Relaxed structures from a DFT study of interstitial O in amorphous InGaZnO4 of low density (5.53 g/cm³)

They can include metastable forms and reference structures, such as a clean host or a free molecule. Learned potentials proposed many of the starting structures, and made any amorphous part.

A periodic cell (Ga24In24O97Zn24), relaxed in r2SCAN:
169
Lattice="13.1425 0 0 0 13.1425 0 0 0 13.1425" pbc="T T T"
O 3.71 0.066 0.072
Zn 5.347 4.357 0.08
O 5.416 10.74 0.245
Zn 7.524 2.095 0.277
Zn 9.949 7.163 0.272
O 11.263 1.022 0.394
O 11.832 7.431 0.362
O 3.542 5.103 0.555
O 11.276 4.236 0.844
Ga 8.346 9.636 0.935
Ga 6.602 12.1 0.865
In 11.742 9.803 1.113
Zn 2.341 3.614 1.244
In 12.77 5.66 1.244
O 4.042 7.854 1.158
Ga 2.174 8.381 1.227
O 6.968 8.389 1.26
O 2.833 10.154 1.275
O 0.906 13.043 1.282
O 6.173 5.441 1.448
Ga 5.257 9.261 1.403
O 8.031 11.27 1.53
Ga 12.29 0.324 1.712
O 9.914 8.971 1.678
In 9.408 4.171 1.821
Zn 3.936 0.649 1.889
Ga 4.461 6.158 1.873
O 8.999 6.274 1.892
O 8.105 2.417 2.121
O 11.739 11.71 2.134
O 3.658 2.488 2.212
O 0.387 9.413 2.178
O 5.9 0.04 2.256
Ga 7.185 6.794 2.288
In 1.577 11.367 2.341
O 0.954 4.282 2.476
O 1.491 7.037 2.513
O 11.921 6.789 2.984
O 12.252 1.621 3.057
O 5.507 9.949 3.092
O 3.647 5.19 3.329
O 5.447 7.023 3.328
In 9.989 7.784 3.347
O 3.319 12.5 3.315
Ga 0.153 8.007 3.419
In 6.947 1.562 3.55
O 10.224 4.037 3.738
Ga 3.932 3.366 3.758
Ga 1.669 5.449 3.849
In 5.269 11.816 3.865
O 7.911 7.559 4
In 10.482 1.998 4.142
In 0.253 2.931 4.208
O 11.036 9.516 4.221
O 0.759 11.8 4.159
Zn 6.222 8.655 4.329
In 11.873 11.401 4.266
Zn 11.476 5.383 4.448
O 5.575 2.969 4.456
Ga 4.235 6.538 4.73
O 2.349 3.459 4.766
O 0.112 4.914 4.897
O 10.855 13.103 4.885
O 6.128 0.248 4.967
O 8.612 1.572 4.986
O 2.435 6.599 5.106
In 2.273 12.933 5.111
O 10.414 6.849 5.238
O 0.232 8.288 5.219
Zn 8.542 6.404 5.514
O 4.761 8.183 5.591
O 5.358 10.847 5.749
O 0.924 1.319 5.75
O 11.695 2.526 5.82
O 3.587 1.343 5.947
Zn 9.169 12.96 5.876
Zn 6.086 4.131 6.028
In 11.48 8.577 6.018
O 7.984 11.551 6.019
O 4.968 5.586 6.119
Ga 5.379 1.365 6.234
O 7.962 4.777 6.303
Ga 2.273 2.539 6.393
Zn 8.418 2.807 6.443
Zn 1.475 7.449 6.507
In 3.767 9.789 6.537
O 2.694 11.564 6.53
In 12.15 0.53 6.629
O 12.411 11.501 6.604
O 7.42 8.278 6.91
Ga 6.394 11.847 6.886
O 6.527 2.537 7.039
Zn 8.269 10.05 7.189
In 5.614 7.153 7.339
O 8.486 7.339 7.342
O 10.085 9.586 7.317
Zn 1.014 10.934 7.319
O 1.965 9.162 7.456
O 5.462 0.091 7.645
Zn 11.601 3.336 7.568
O 10.148 13.088 7.625
O 11.801 7.806 7.923
O 9.575 3.161 7.972
O 2.21 3.325 7.969
Zn 10.954 11.264 8.001
O 1.42 6.738 8.347
O 4.625 8.738 8.263
In 8.203 5.021 8.421
O 6.939 10.873 8.417
O 12.223 1.498 8.525
Ga 10 7.967 8.479
O 12.45 4.627 8.605
Zn 1.254 4.842 8.733
O 6.359 5.965 8.81
O 1.174 11.837 9.021
In 9.674 1.388 9.087
O 9.834 6.153 9.059
Ga 0 7.626 9.128
Ga 5.913 0.892 9.241
In 2.745 8.659 9.449
O 5.027 2.536 9.564
Zn 3.077 2.764 9.647
O 7.678 0.781 9.659
In 5.716 9.907 9.694
Ga 11.354 5.391 9.844
O 11.432 10.796 9.754
In 2.967 12.324 9.913
Ga 0.098 1.235 10.019
O 9.423 8.843 9.984
O 7.74 3.998 10.244
O 0.768 8.965 10.167
O 3.81 10.383 10.235
O 1.994 1.186 10.254
Zn 5.465 6.683 10.424
O 4.865 13.059 10.435
O 2.177 4.356 10.517
O 12.339 6.774 10.535
O 3.607 7.189 10.571
Ga 5.988 3.617 10.678
In 0.169 10.987 10.693
O 6.515 8.329 10.751
O 10.511 4.348 11.048
O 9.985 1.351 11.11
O 12.747 2.692 11.113
Ga 10.296 10.179 11.124
Ga 8.242 8.057 11.189
Zn 8.318 13.134 11.316
O 12.869 13.054 11.307
O 5.243 5.088 11.424
Ga 8.802 4.711 11.572
O 9.593 11.774 11.709
Ga 1.01 3.624 11.768
O 2.002 11.649 11.771
In 2.652 6.082 12.002
O 8.689 6.482 12.03
Zn 12.964 7.953 11.998
Zn 11.035 13 11.983
Zn 5.11 0.853 12.137
O 11.958 9.957 12.193
O 5.888 2.666 12.379
In 11.019 2.807 12.413
O 9.041 9.182 12.419
In 1.633 0.465 12.538
O 7.003 0.266 12.749
O 0.822 5.163 12.735
O 1.616 7.83 12.74
Zn 3.571 11.161 12.824
O 1.841 2.474 12.924
O 8.798 3.527 12.986

A periodic cell (Ga24In24O97Zn24), relaxed in HSE06:
169
Lattice="13.1425 0 0 0 13.1425 0 0 0 13.1425" pbc="T T T"
O 3.694 0.071 0.098
Zn 5.352 4.384 0.055
Zn 7.51 2.103 0.283
Zn 9.937 7.137 0.255
O 11.811 7.303 0.32
O 5.408 10.748 0.282
O 11.274 1.029 0.379
O 3.551 5.131 0.535
O 11.267 4.165 0.854
Ga 8.364 9.633 0.934
Ga 6.603 12.102 0.891
O 4.087 7.871 1.147
In 11.69 9.951 1.135
Zn 2.331 3.639 1.215
In 12.726 5.607 1.209
Ga 2.231 8.354 1.213
O 6.997 8.389 1.273
O 2.778 10.142 1.31
O 0.861 12.999 1.272
O 6.179 5.451 1.441
Ga 5.304 9.261 1.42
O 8.044 11.266 1.511
Ga 12.275 0.365 1.729
O 9.941 8.98 1.671
In 9.406 4.151 1.819
Zn 3.931 0.658 1.915
Ga 4.478 6.167 1.862
O 9.009 6.256 1.888
O 8.078 2.436 2.124
O 3.63 2.5 2.201
O 0.261 9.499 2.223
O 11.644 11.794 2.177
O 5.898 0.038 2.274
Ga 7.204 6.784 2.285
In 1.541 11.358 2.368
O 0.957 4.345 2.454
O 1.543 7.148 2.554
O 11.936 6.802 2.965
O 12.262 1.661 3.07
O 5.545 9.975 3.096
O 3.64 5.214 3.313
O 5.455 7.026 3.32
In 10.009 7.795 3.334
O 3.309 12.493 3.327
Ga 0.135 8.049 3.397
In 6.952 1.574 3.562
Ga 3.928 3.39 3.729
O 10.23 4.033 3.729
Ga 1.666 5.499 3.823
In 5.258 11.827 3.881
O 7.932 7.545 3.983
In 10.509 2.018 4.183
In 0.275 2.952 4.215
O 0.726 11.84 4.157
Zn 6.238 8.648 4.31
O 10.974 9.551 4.266
In 11.856 11.409 4.285
O 5.576 2.998 4.403
Zn 11.489 5.392 4.417
O 2.358 3.443 4.75
Ga 4.235 6.556 4.721
O 0.127 4.925 4.869
O 10.874 13.121 4.91
O 6.124 0.265 4.957
O 8.628 1.583 4.981
O 2.444 6.594 5.114
In 2.262 12.934 5.112
O 10.428 6.855 5.212
O 0.2 8.295 5.206
Zn 8.57 6.393 5.503
O 4.774 8.199 5.575
O 0.939 1.325 5.741
O 11.723 2.535 5.836
O 5.34 10.873 5.76
Zn 9.182 12.968 5.888
O 3.593 1.327 5.959
Zn 6.097 4.136 5.974
In 11.462 8.571 6.02
O 7.983 11.569 6.037
O 4.999 5.608 6.09
Ga 5.379 1.346 6.25
O 7.972 4.78 6.315
Ga 2.289 2.535 6.38
Zn 8.408 2.809 6.45
Zn 1.455 7.457 6.49
In 3.773 9.781 6.534
O 2.683 11.536 6.482
In 12.169 0.535 6.631
O 12.424 11.525 6.624
O 7.45 8.27 6.917
Ga 6.395 11.831 6.905
O 6.51 2.55 7.003
Zn 8.284 10.056 7.184
In 5.637 7.155 7.311
O 8.504 7.359 7.314
O 10.097 9.593 7.338
Zn 1.031 10.937 7.331
O 1.982 9.154 7.446
Zn 11.599 3.296 7.616
O 10.152 13.095 7.649
O 5.486 0.088 7.658
O 2.232 3.336 7.946
O 11.797 7.81 7.922
O 9.565 3.129 7.986
Zn 10.979 11.269 8.023
O 4.628 8.703 8.243
O 1.401 6.741 8.337
In 8.203 5.03 8.421
O 6.927 10.847 8.42
O 12.281 1.481 8.509
Ga 10.003 7.966 8.485
O 12.444 4.619 8.623
Zn 1.251 4.838 8.719
O 6.381 5.994 8.792
O 9.834 6.147 9.05
O 1.191 11.823 9.042
In 9.615 1.367 9.092
Ga 13.137 7.629 9.13
Ga 5.899 0.863 9.27
In 2.741 8.64 9.426
O 5.035 2.515 9.57
Zn 3.076 2.756 9.626
O 7.659 0.747 9.688
In 5.703 9.87 9.67
Ga 11.352 5.398 9.849
O 11.449 10.774 9.778
In 2.964 12.306 9.947
Ga 0.115 1.212 10.019
O 9.425 8.83 9.994
O 7.741 3.998 10.231
O 0.779 8.963 10.159
O 3.804 10.371 10.152
O 2.003 1.175 10.259
Zn 5.45 6.677 10.403
O 2.17 4.339 10.512
O 12.336 6.782 10.529
O 4.847 13.049 10.458
O 3.585 7.176 10.562
Ga 5.997 3.597 10.675
In 0.183 10.967 10.697
O 6.506 8.331 10.754
O 9.981 1.337 11.096
O 12.744 2.664 11.111
O 10.515 4.357 11.061
Ga 10.303 10.162 11.133
Ga 8.231 8.054 11.188
O 12.887 13.03 11.303
Zn 8.319 13.107 11.348
O 5.259 5.075 11.394
Ga 8.799 4.703 11.566
O 9.613 11.759 11.716
Ga 1.011 3.591 11.755
O 2.014 11.638 11.789
In 2.628 6.068 11.983
O 8.667 6.472 12.01
Zn 12.946 7.936 12.032
Zn 11.048 13.003 11.972
Zn 5.102 0.846 12.159
O 11.955 9.942 12.229
O 5.882 2.667 12.378
In 11.011 2.794 12.393
O 9.037 9.168 12.418
In 1.619 0.446 12.554
O 0.837 5.12 12.739
O 6.997 0.261 12.769
O 1.616 7.801 12.753
O 1.816 2.448 12.929
Zn 3.554 11.178 12.906
O 8.791 3.527 12.98

A periodic cell (Ga24In24O97Zn24, charge -1, net moment 1 μB), relaxed in r2SCAN:
169
Lattice="13.1425 0 0 0 13.1425 0 0 0 13.1425" pbc="T T T"
O 3.712 0.089 0.113
Zn 5.348 4.386 0.112
Zn 9.928 7.156 0.165
O 5.431 10.755 0.175
Zn 7.519 2.083 0.271
O 11.254 1.001 0.43
O 11.806 7.396 0.383
O 3.559 5.165 0.584
O 11.309 4.166 0.814
Ga 8.379 9.618 0.941
Ga 6.604 12.101 0.859
Zn 2.355 3.66 1.227
In 12.75 5.619 1.236
O 4.043 7.911 1.189
In 11.762 9.81 1.164
Ga 2.162 8.43 1.337
O 6.987 8.394 1.253
O 2.857 10.209 1.314
O 0.945 13.061 1.3
Ga 5.291 9.293 1.358
O 8.085 11.294 1.422
O 6.175 5.474 1.481
Ga 12.325 0.324 1.722
In 9.443 4.157 1.794
O 9.04 6.244 1.752
O 9.935 9.033 1.752
Zn 3.955 0.732 1.91
Ga 4.488 6.231 1.917
O 8.131 2.437 2.096
O 3.767 2.597 2.138
O 5.921 0.096 2.216
O 0.45 9.404 2.155
O 11.825 11.711 2.185
Ga 7.224 6.807 2.333
In 1.635 11.423 2.408
O 0.987 4.327 2.477
O 1.572 7.133 2.737
O 11.992 6.715 2.998
O 5.6 10.127 2.967
O 12.301 1.59 3.09
In 10.065 7.652 3.278
O 3.645 5.288 3.365
O 5.493 7.095 3.36
O 3.323 12.623 3.375
In 6.963 1.676 3.546
Ga 0.101 8.084 3.483
Ga 3.981 3.461 3.706
O 10.264 4 3.718
Ga 1.636 5.5 3.887
O 8.08 7.408 3.929
In 5.297 11.932 3.851
O 11.384 9.37 4.084
In 10.523 1.969 4.167
In 0.329 2.876 4.217
Zn 5.868 8.8 4.299
In 11.96 11.37 4.312
O 0.871 11.71 4.274
O 5.638 3.151 4.386
Zn 11.488 5.332 4.506
O 2.416 3.311 4.718
Ga 4.151 6.639 4.789
O 6.163 0.375 4.918
O 0.117 4.822 4.916
O 10.862 13.044 4.882
O 8.647 1.556 4.995
O 4.021 8.486 5.071
O 10.486 6.838 5.282
O 0.298 8.174 5.299
In 2.37 12.877 5.271
O 2.448 6.217 5.409
Zn 8.575 6.522 5.601
O 0.97 1.276 5.804
O 5.088 11.152 5.772
Zn 9.143 12.873 5.844
O 11.713 2.469 5.859
O 7.97 11.417 5.885
Zn 6.128 4.282 5.954
In 11.546 8.549 6.029
O 6.575 8.887 6.019
O 3.667 1.296 6.144
O 5.272 5.929 6.05
Ga 5.474 1.346 6.323
O 8.051 4.829 6.339
Ga 2.331 2.518 6.406
Zn 8.43 2.834 6.408
Zn 1.549 7.406 6.566
In 3.699 9.836 6.591
O 12.38 11.463 6.615
In 12.15 0.487 6.652
Zn 8.207 9.619 6.694
O 2.647 11.656 6.863
Ga 6.447 11.666 6.898
O 6.522 2.677 6.989
O 10.061 9.632 7.153
In 6.104 7.328 7.329
O 8.359 7.675 7.283
Zn 0.932 10.925 7.439
O 1.883 9.164 7.5
Zn 11.615 3.293 7.601
O 10.103 13.044 7.601
O 5.749 0.062 7.659
O 9.579 3.098 7.982
O 2.228 3.353 7.961
O 11.739 7.878 7.989
Zn 10.857 11.219 8.007
O 4.624 8.584 8.148
O 7.006 10.613 8.31
Ga 9.889 7.96 8.412
In 8.229 4.888 8.454
O 1.391 6.764 8.463
O 12.184 1.439 8.56
O 12.442 4.63 8.604
Zn 1.249 4.843 8.752
O 6.497 6.019 8.847
O 9.805 6.136 8.994
In 9.683 1.324 9.094
O 0.989 11.963 9.086
Ga 13.078 7.665 9.185
Ga 5.946 0.805 9.316
In 2.722 8.533 9.387
O 5.038 2.459 9.591
Zn 3.08 2.752 9.631
In 5.666 9.845 9.597
O 7.708 0.726 9.733
Ga 11.322 5.409 9.821
O 11.417 10.767 9.757
In 2.915 12.301 9.816
O 3.733 10.366 9.927
Ga 0.105 1.131 10.022
O 9.415 8.825 9.968
O 2.006 1.169 10.25
O 0.772 8.952 10.239
O 7.728 3.881 10.256
Zn 5.457 6.645 10.392
O 4.835 12.986 10.444
O 2.194 4.345 10.519
O 12.281 6.779 10.576
Ga 5.973 3.556 10.717
O 3.627 7.214 10.651
In 0.155 10.961 10.749
O 6.474 8.338 10.752
O 10.499 4.301 10.989
O 10.03 1.277 11.115
O 12.774 2.634 11.104
Ga 8.208 8.036 11.144
Ga 10.303 10.119 11.126
O 5.264 5.06 11.42
O 12.884 13.022 11.395
Zn 8.36 13.075 11.369
Ga 8.794 4.657 11.55
O 2.064 11.639 11.74
Ga 1.021 3.597 11.752
O 9.611 11.699 11.768
O 8.661 6.434 11.931
Zn 12.967 7.942 12.049
Zn 11.041 12.94 12.049
Zn 5.103 0.826 12.137
In 2.637 6.11 12.056
O 11.962 9.937 12.229
O 5.855 2.656 12.425
In 11.034 2.763 12.376
O 9.087 9.056 12.439
In 1.662 0.457 12.537
O 6.999 0.266 12.732
O 0.821 5.138 12.729
O 1.855 2.474 12.934
O 1.584 7.799 12.873
Zn 3.573 11.208 12.879
O 8.825 3.478 12.958

A periodic cell (Ga24In24O97Zn24, charge -1, net moment 1 μB), relaxed in HSE06:
169
Lattice="13.1425 0 0 0 13.1425 0 0 0 13.1425" pbc="T T T"
O 3.702 0.093 0.128
Zn 5.354 4.4 0.103
Zn 9.926 7.14 0.182
O 5.439 10.759 0.183
Zn 7.51 2.088 0.295
O 11.264 0.99 0.403
O 11.808 7.336 0.364
O 3.565 5.183 0.575
O 11.3 4.136 0.832
Ga 8.4 9.613 0.938
Ga 6.612 12.093 0.894
Zn 2.363 3.671 1.213
In 12.727 5.595 1.223
O 4.064 7.923 1.19
In 11.752 9.846 1.161
Ga 2.181 8.413 1.339
O 7.011 8.396 1.265
Ga 5.324 9.289 1.346
O 2.814 10.2 1.329
O 0.908 13.032 1.285
O 8.106 11.286 1.41
O 6.184 5.48 1.474
Ga 12.299 0.325 1.725
O 9.959 9.012 1.737
In 9.432 4.149 1.802
O 9.042 6.231 1.768
Zn 3.965 0.726 1.928
Ga 4.505 6.237 1.911
O 8.088 2.457 2.123
O 3.754 2.592 2.147
O 0.401 9.411 2.172
O 11.771 11.723 2.186
O 5.925 0.078 2.253
Ga 7.237 6.8 2.343
In 1.594 11.408 2.399
O 0.989 4.344 2.462
O 1.598 7.153 2.745
O 5.606 10.166 2.934
O 11.991 6.734 2.991
O 12.279 1.609 3.078
O 5.515 7.082 3.345
In 10.069 7.678 3.3
O 3.657 5.299 3.359
O 3.318 12.598 3.374
Ga 0.117 8.068 3.474
In 6.949 1.664 3.577
Ga 3.978 3.473 3.697
O 10.263 3.995 3.707
Ga 1.645 5.491 3.884
O 8.099 7.39 3.939
In 5.272 11.917 3.888
O 11.3 9.409 4.149
In 10.525 1.99 4.193
In 0.325 2.889 4.173
Zn 5.814 8.802 4.233
O 0.799 11.787 4.215
In 11.915 11.38 4.312
O 5.619 3.143 4.399
Zn 11.486 5.333 4.485
O 2.405 3.324 4.693
Ga 4.133 6.657 4.79
O 6.096 0.373 4.94
O 0.112 4.81 4.886
O 10.874 13.075 4.89
O 8.636 1.587 4.993
O 3.972 8.49 4.99
In 2.301 12.928 5.202
O 10.498 6.831 5.277
O 0.284 8.194 5.286
O 2.447 6.186 5.413
Zn 8.6 6.513 5.626
O 0.946 1.319 5.764
O 5.256 10.951 5.771
O 11.689 2.477 5.879
O 6.689 8.902 5.932
Zn 9.179 12.946 5.877
Zn 6.121 4.302 5.955
O 5.312 5.986 6.022
In 11.541 8.525 6.04
O 7.987 11.545 5.955
O 3.616 1.305 6.123
Ga 5.414 1.372 6.324
Ga 2.304 2.547 6.385
Zn 8.399 2.839 6.432
O 8.044 4.817 6.361
Zn 1.535 7.393 6.549
In 3.687 9.786 6.522
O 12.415 11.51 6.62
In 12.156 0.51 6.654
O 2.671 11.594 6.65
Zn 8.244 9.787 6.833
Ga 6.458 11.745 6.921
O 6.479 2.678 6.986
O 10.108 9.6 7.199
O 8.314 7.634 7.293
In 6.147 7.311 7.354
Zn 0.991 10.935 7.396
O 1.917 9.149 7.495
Zn 11.598 3.273 7.641
O 10.146 13.062 7.641
O 5.654 0.076 7.669
O 2.233 3.364 7.947
O 9.553 3.078 8.008
O 11.733 7.81 7.981
Zn 10.919 11.216 8.008
O 4.679 8.592 8.092
O 6.994 10.646 8.319
O 1.385 6.764 8.45
Ga 9.869 7.941 8.396
O 12.261 1.45 8.544
In 8.223 4.907 8.469
O 12.431 4.62 8.629
Zn 1.239 4.844 8.751
O 6.446 5.952 8.838
O 9.796 6.127 9.024
In 9.632 1.315 9.105
O 1.103 11.887 9.076
Ga 13.076 7.655 9.18
Ga 5.921 0.811 9.323
In 2.724 8.537 9.373
O 5.037 2.46 9.608
Zn 3.072 2.756 9.621
In 5.676 9.815 9.577
O 7.683 0.688 9.725
Ga 11.32 5.413 9.838
O 11.456 10.748 9.765
O 3.763 10.343 9.917
In 2.947 12.284 9.899
Ga 0.122 1.162 10.035
O 9.428 8.811 9.967
O 0.782 8.942 10.224
O 2.014 1.164 10.264
O 7.734 3.889 10.268
Zn 5.443 6.632 10.384
O 2.182 4.34 10.524
O 4.841 12.992 10.471
O 12.302 6.77 10.577
O 3.607 7.205 10.627
Ga 5.981 3.56 10.72
O 6.498 8.317 10.712
In 0.182 10.948 10.727
O 10.51 4.311 11.024
O 10.014 1.281 11.106
O 12.771 2.63 11.131
Ga 8.226 8.029 11.144
Ga 10.322 10.109 11.117
O 5.26 5.053 11.418
O 12.902 13.007 11.356
Zn 8.344 13.057 11.384
Ga 8.801 4.654 11.563
O 9.627 11.696 11.723
Ga 1.025 3.592 11.762
O 2.067 11.635 11.769
O 8.658 6.43 11.938
Zn 11.054 12.946 12.007
In 2.631 6.111 12.05
Zn 12.969 7.932 12.059
Zn 5.11 0.827 12.167
O 11.973 9.929 12.239
O 5.864 2.659 12.426
In 11.024 2.757 12.383
O 9.089 9.06 12.432
In 1.651 0.452 12.55
O 0.84 5.125 12.746
O 7.002 0.259 12.764
O 1.843 2.46 12.941
O 1.596 7.791 12.879
Zn 3.57 11.214 12.934
O 8.826 3.475 12.972

A periodic cell (Ga24In24O97Zn24, charge -2), relaxed in r2SCAN:
169
Lattice="13.1425 0 0 0 13.1425 0 0 0 13.1425" pbc="T T T"
O 3.724 0.096 0.106
Zn 5.365 4.393 0.094
Zn 9.928 7.154 0.159
O 5.432 10.749 0.185
Zn 7.521 2.096 0.256
O 11.246 0.962 0.425
O 11.809 7.392 0.377
O 3.569 5.163 0.583
O 11.328 4.13 0.859
Ga 8.377 9.615 0.947
Ga 6.604 12.102 0.857
Zn 2.361 3.67 1.234
In 12.746 5.612 1.247
O 4.044 7.907 1.179
O 6.988 8.388 1.239
In 11.759 9.8 1.16
O 2.847 10.205 1.313
O 0.93 13.042 1.292
Ga 2.169 8.422 1.351
Ga 5.296 9.283 1.375
O 8.091 11.297 1.409
O 6.177 5.46 1.486
Ga 12.313 0.304 1.73
O 9.046 6.239 1.72
In 9.432 4.161 1.785
O 9.936 9.032 1.757
Zn 3.965 0.732 1.909
Ga 4.494 6.229 1.926
O 8.117 2.442 2.09
O 5.922 0.095 2.214
O 3.76 2.593 2.152
O 0.44 9.404 2.167
O 11.8 11.698 2.188
Ga 7.217 6.802 2.33
In 1.626 11.411 2.41
O 0.983 4.321 2.485
O 1.561 7.128 2.737
O 11.991 6.715 3.001
O 5.611 10.13 2.97
O 12.284 1.585 3.081
O 5.489 7.11 3.347
In 10.066 7.638 3.276
O 3.631 5.292 3.361
O 3.318 12.612 3.363
Ga 0.099 8.079 3.493
In 6.95 1.7 3.556
Ga 3.97 3.473 3.715
O 10.256 4.003 3.708
Ga 1.627 5.487 3.899
O 8.103 7.358 3.89
In 5.298 11.928 3.854
O 11.36 9.367 4.106
In 10.508 1.981 4.17
In 0.305 2.875 4.215
Zn 5.844 8.829 4.349
In 11.93 11.364 4.318
O 0.834 11.744 4.255
O 5.619 3.159 4.406
Zn 11.459 5.331 4.521
O 2.394 3.312 4.715
Ga 4.122 6.677 4.786
O 6.112 0.4 4.906
O 0.09 4.817 4.916
O 10.856 13.059 4.886
O 8.629 1.596 5.003
O 3.917 8.512 4.991
In 2.348 12.895 5.243
O 10.465 6.834 5.29
O 0.282 8.178 5.308
O 2.432 6.185 5.42
Zn 8.513 6.594 5.626
O 0.951 1.28 5.806
O 5.129 11.096 5.761
O 11.712 2.47 5.851
O 7.946 11.528 5.866
Zn 9.137 12.943 5.863
Zn 6.101 4.303 5.993
O 5.234 5.946 6.039
In 11.523 8.525 6.047
O 6.771 8.707 5.961
O 3.636 1.298 6.132
Ga 5.441 1.37 6.313
O 8.032 4.814 6.3
Ga 2.31 2.525 6.405
Zn 8.408 2.868 6.446
In 3.675 9.817 6.534
Zn 1.561 7.415 6.55
O 12.355 11.447 6.617
In 12.136 0.482 6.659
Zn 8.185 9.719 6.669
O 2.634 11.636 6.796
Ga 6.438 11.719 6.889
O 6.492 2.674 7.002
O 10.01 9.547 7.177
In 6.123 7.324 7.327
Zn 0.928 10.928 7.421
O 8.388 7.299 7.496
O 1.871 9.169 7.503
Zn 11.612 3.304 7.594
O 10.112 13.043 7.62
O 5.685 0.078 7.66
O 9.611 3.123 7.974
O 2.248 3.348 7.968
O 11.752 7.853 8.009
Zn 10.82 11.177 7.991
O 4.628 8.61 8.113
O 7.014 10.652 8.29
In 8.247 5.11 8.404
Ga 9.891 7.895 8.445
O 1.428 6.765 8.45
O 12.207 1.442 8.558
O 12.492 4.593 8.621
Zn 1.29 4.852 8.748
O 6.324 5.911 8.809
In 9.678 1.361 9.087
O 1.024 11.958 9.073
O 9.898 6.109 9.189
Ga 13.11 7.651 9.181
Ga 5.943 0.844 9.301
In 2.737 8.553 9.373
O 5.053 2.495 9.593
Zn 3.102 2.76 9.643
In 5.682 9.846 9.558
O 7.706 0.743 9.715
O 11.42 10.773 9.746
In 2.936 12.305 9.831
Ga 11.422 5.355 9.89
O 3.76 10.373 9.947
Ga 0.12 1.138 10.02
O 9.431 8.822 9.98
O 7.776 3.952 10.195
O 0.782 8.961 10.232
O 2.019 1.173 10.256
Zn 5.427 6.652 10.364
O 4.842 13.02 10.44
O 2.207 4.347 10.533
O 12.426 6.718 10.6
Ga 6.024 3.62 10.666
O 3.613 7.239 10.662
O 6.494 8.325 10.696
In 0.162 10.961 10.728
O 10.03 1.278 11.11
O 12.792 2.618 11.127
O 10.58 4.296 11.085
Ga 8.217 8.033 11.148
Ga 10.306 10.119 11.117
O 5.273 5.08 11.423
O 12.891 13.016 11.381
Zn 8.355 13.087 11.354
Ga 8.842 4.665 11.517
O 2.07 11.639 11.743
O 9.603 11.701 11.742
Ga 1.037 3.592 11.764
O 8.654 6.433 11.94
Zn 11.044 12.929 12.018
Zn 5.109 0.861 12.13
In 2.64 6.114 12.063
Zn 12.983 7.949 12.052
O 11.965 9.939 12.223
O 5.888 2.678 12.382
In 11.046 2.736 12.415
O 9.086 9.061 12.443
In 1.666 0.454 12.54
O 7.001 0.269 12.728
O 0.841 5.12 12.759
O 1.871 2.466 12.945
O 8.831 3.483 12.942
O 1.586 7.797 12.887
Zn 3.581 11.206 12.883
